Relaxed point defects in NbCuRb2Te4 (Fddd)

Each is one defect in a periodic cell, named by the atoms that it adds and removes. Nearby atoms may have rearranged, and its site needn't be the most stable one. Unless it was free, the lattice is the bulk crystal's, which may come from another functional.

One Cu vacancy (Cu7Nb8Rb16Te32), relaxed in r2SCAN+rVV10:
63
Lattice="12.0566 0 0 0 14.6503 0 0 -21.9755 13.0318" pbc="T T T"
Nb 0 0 0
Cu 3.013 0 0
Nb 6.028 0 0
Cu 9.044 0 0
Nb 3.049 7.325 0
Cu 6.028 7.325 0
Nb 9.007 7.325 0
Te 4.498 -1.501 1.51
Te 10.531 -1.5 1.512
Te 1.526 1.5 1.512
Te 7.558 1.501 1.51
Te 1.52 5.841 1.466
Te 7.48 5.809 1.523
Te 4.576 8.842 1.523
Te 10.537 8.81 1.466
Rb 4.505 3.685 1.77
Rb 10.568 3.717 1.762
Rb 1.489 10.934 1.762
Rb 7.552 10.965 1.77
Rb 0 -7.325 4.647
Rb 6.028 -7.325 4.694
Rb 3.012 0 4.732
Rb 9.044 0 4.732
Te 2.997 -5.164 5.006
Te 9.029 -5.159 5
Te 0.027 -2.158 5.008
Te 6.055 -2.16 5.007
Te 6.002 2.16 5.007
Te 12.029 2.158 5.008
Te 3.028 5.159 5
Te 9.059 5.164 5.006
Nb 1.504 -10.988 6.516
Cu 4.514 -10.988 6.516
Nb 7.531 -10.988 6.516
Cu 10.545 -10.988 6.516
Cu 1.512 -3.663 6.516
Nb 4.525 -3.663 6.516
Cu 7.543 -3.663 6.516
Nb 10.552 -3.663 6.516
Te 3.028 -12.484 8.032
Te 9.059 -12.49 8.026
Te 6.002 -9.485 8.025
Te 12.029 -9.484 8.024
Te 0.027 -5.167 8.024
Te 6.055 -5.165 8.025
Te 2.997 -2.161 8.026
Te 9.029 -2.166 8.032
Rb 3.012 -7.325 8.299
Rb 9.044 -7.325 8.299
Rb 6.028 0 8.337
Rb 0 0 8.385
Rb 1.489 -18.259 11.27
Rb 7.552 -18.29 11.262
Rb 4.505 -11.011 11.262
Rb 10.568 -11.042 11.27
Te 4.576 -16.167 11.508
Te 7.48 -13.134 11.508
Te 1.526 -8.825 11.52
Te 7.558 -8.827 11.522
Te 4.498 -5.824 11.522
Te 10.531 -5.825 11.52
Te 10.537 -16.135 11.566
Te 1.52 -13.166 11.566
